Relaxed structures: GaTe on MoTe2

In the stack, the two sheets are strained by up to about 3% to share a cell.

The stack (Ga6Mo4Te14), relaxed in r2SCAN+rVV10:
24
Lattice="7.0627 0 0 -3.5313 6.1164 0 0 0 26.4374" pbc="T T F"
Te 0 2.039 6.996
Te 3.531 2.039 6.996
Te -1.766 5.097 6.996
Te 1.765 5.097 6.996
Mo 0 -0.001 8.795
Mo 3.53 0 8.796
Mo -1.765 3.058 8.796
Mo 1.767 3.059 8.795
Te 0.004 2.038 10.591
Te 3.532 2.039 10.6
Te -1.767 5.094 10.597
Te 1.762 5.1 10.595
Te 2.666 0.172 14.487
Te -0.872 2.21 14.492
Te 2.667 4.244 14.489
Ga 0.31 0.169 15.747
Ga 3.841 2.209 15.749
Ga 0.31 4.247 15.748
Ga 0.31 0.17 18.177
Ga 3.841 2.211 18.177
Ga 0.31 4.247 18.177
Te 2.664 0.169 19.436
Te -0.867 2.209 19.435
Te 2.664 4.248 19.436
